Relaxed structures: Ag2ZnSiTe4

In Ag2ZnSiTe4, one Te atom in 20 was replaced by Sb or I. All runs used one cell of 40 atoms, in which the atoms and the lattice relaxed.

Ag2ZnSiTe4 (I-4), relaxed in r2SCAN:
{"group": "I-4", "cell": {"a": 6.332, "c": 11.921}, "sites": [["Ag", "2a", 0, 0, 0], ["Ag", "2c", 0, 0.5, 0.25], ["Si", "2d", 0, 0.5, 0.75], ["Te", "8g", 0.2233, 0.7401, 0.6272], ["Zn", "2b", 0, 0, 0.5]]}

Sb substituting for Te in Ag2ZnSiTe4 (I-4), 1 in 20, relaxed in r2SCAN:
40
Lattice="3.1845 9.5044 5.9481 -9.4581 3.164 5.9047 -3.1339 -9.5225 5.9499" pbc="T T T"
Ag -0.002 0.009 0.022
Ag -3.179 0.008 2.967
Si 0.004 3.17 2.964
Te -1.413 -1.627 4.417
Te -4.877 1.678 4.431
Te -1.394 4.709 4.428
Ag -3.127 -3.189 5.926
Zn -6.276 0.013 5.916
Zn 0.07 6.336 5.911
Ag -3.124 3.18 5.953
Te -4.644 -1.418 7.438
Te -7.932 1.417 7.428
Te -4.663 4.928 7.444
Te -1.604 7.746 7.427
Te -4.666 -7.755 7.453
Te -1.611 -4.914 7.473
Te -1.617 1.414 7.454
Ag -6.272 -3.179 8.902
Si -9.464 0.004 8.877
Si -3.128 -0.007 8.904
Ag -6.267 3.147 8.913
Ag 0.059 3.137 8.917
Si -3.115 6.318 8.899
Te -8.053 -1.533 10.335
Te -1.663 -1.522 10.342
Te -8.055 4.807 10.335
Te -10.849 -4.838 10.352
Te -4.563 1.491 10.419
Te -1.7 4.794 10.36
Te -4.512 7.842 10.376
Ag -6.281 6.289 11.845
Zn -9.447 -3.186 11.861
Ag -6.32 -0.054 11.909
Zn -9.382 3.111 11.888
Zn -3.129 3.173 11.89
Sb -7.818 1.68 13.347
Te -4.749 4.589 13.401
Te -7.776 8.079 13.351
Ag -9.349 -0.029 14.815
Si -6.287 3.11 14.813

Sb substituting for Te in Ag2ZnSiTe4 (I-4), 1 in 20, relaxed in PBEsol:
40
Lattice="3.1402 9.345 5.9533 -9.3186 3.0981 5.926 -3.1094 -9.3551 5.953" pbc="T T T"
Ag 0.002 0.015 0.012
Ag -3.138 0.014 2.979
Si 0.002 3.114 2.964
Te -1.433 -1.592 4.425
Te -1.405 4.636 4.442
Te -4.781 1.637 4.453
Ag -3.09 -3.132 5.936
Zn -6.192 0.004 5.925
Zn 0.056 6.231 5.924
Ag -3.075 3.121 5.965
Te -4.592 -1.426 7.446
Te -7.807 1.416 7.44
Te -1.567 1.417 7.45
Te -1.567 7.643 7.45
Te -4.632 -7.658 7.456
Te -1.589 -4.793 7.481
Te -4.605 4.806 7.452
Ag -6.192 -3.113 8.917
Si -9.332 -0.006 8.892
Si -3.084 0.005 8.91
Ag -6.186 3.097 8.924
Ag 0.043 3.097 8.93
Si -3.079 6.211 8.917
Te -10.733 -4.751 10.375
Te -7.914 -1.521 10.368
Te -1.638 -1.5 10.377
Te -4.535 1.48 10.423
Te -7.909 4.699 10.369
Te -1.653 4.703 10.39
Te -4.49 7.715 10.405
Zn -9.329 -3.134 11.878
Ag -6.215 -0.056 11.906
Zn -9.256 3.035 11.899
Zn -3.105 3.119 11.9
Ag -6.195 6.175 11.871
Sb -7.725 1.596 13.367
Te -4.675 4.544 13.425
Te -7.682 7.897 13.374
Si -6.22 3.049 14.817
Ag -9.255 -0.027 14.861

I substituting for Te in Ag2ZnSiTe4 (I-4), 1 in 20, spin-polarized, relaxed in r2SCAN:
40
Lattice="3.2743 9.5183 6.0736 -9.4831 3.1378 5.9506 -3.1795 -9.4732 5.953" pbc="T T T"
Ag -3.26 0.067 2.924
Si 0.003 3.163 3.037
Te -1.539 -1.675 4.327
Te -1.361 4.712 4.528
Te -4.748 1.698 4.611
Zn -0.172 -0.034 5.819
Ag -3.2 -3.192 5.962
Zn -6.255 0.034 5.994
Ag -9.456 3.147 5.951
Zn 0.074 6.367 6.043
Ag -3.013 3.215 6.176
Te -4.68 -7.709 7.482
Te -1.67 -4.883 7.535
Te -4.601 -1.371 7.529
Te -7.942 1.417 7.498
Te -1.591 7.798 7.535
Te -1.487 1.419 7.597
Te -4.629 4.965 7.583
Ag -6.234 -3.154 8.937
Si -9.5 -0.026 8.891
Si -3.083 0.037 9.01
Ag -6.288 3.151 9
Si -3.08 6.372 9.028
Ag 0.193 3.188 9.06
Te -8.112 -1.578 10.343
Te -10.84 -4.789 10.465
Te -1.665 -1.452 10.514
Te -4.483 1.575 10.483
Te -8.061 4.783 10.466
Te -1.646 4.829 10.459
Te -4.436 7.907 10.537
Ag -6.242 -0.141 11.727
Zn -9.479 -3.138 11.994
Zn -3.056 3.23 12.037
Ag -6.235 6.29 11.957
I -8.027 1.592 13.262
Te -7.733 8.086 13.474
Te -4.647 4.664 13.558
Ag -9.554 -0.144 15.085
Si -6.081 3.215 15.112

I substituting for Te in Ag2ZnSiTe4 (I-4), 1 in 20, spin-polarized, relaxed in PBEsol (doubtful):
40
Lattice="3.195 9.3781 6.0347 -9.3501 3.0966 5.9567 -3.1352 -9.3511 5.9598" pbc="T T T"
Ag -3.16 0.022 2.95
Si -0.001 3.112 3.022
Te -1.507 -1.649 4.391
Te -4.706 1.617 4.549
Te -1.39 4.65 4.508
Zn -0.151 0.017 5.836
Ag -3.159 -3.145 5.973
Zn -6.201 0.011 5.984
Ag -9.332 3.102 5.955
Zn 0.052 6.269 6.011
Ag -3.023 3.136 6.077
Te -4.635 -7.66 7.482
Te -1.638 -4.815 7.496
Te -4.588 -1.405 7.508
Te -7.82 1.43 7.489
Te -4.591 4.826 7.532
Te -1.567 7.699 7.517
Te -1.505 1.442 7.565
Si -9.353 -0.024 8.909
Ag -6.18 -3.108 8.958
Si -3.076 0.021 8.99
Ag -6.208 3.106 8.981
Ag 0.13 3.144 9.02
Si -3.064 6.255 8.994
Te -7.956 -1.556 10.388
Te -1.621 4.735 10.448
Te -10.754 -4.72 10.45
Te -1.638 -1.467 10.484
Te -4.484 1.554 10.474
Te -7.901 4.71 10.46
Te -4.453 7.786 10.489
Ag -6.174 -0.106 11.8
Zn -9.345 -3.124 11.974
Zn -3.037 3.161 12.006
Ag -6.17 6.226 11.953
I -7.853 1.621 13.364
Te -4.606 4.616 13.509
Te -7.672 7.94 13.462
Ag -9.438 -0.135 15.03
Si -6.062 3.164 15.04
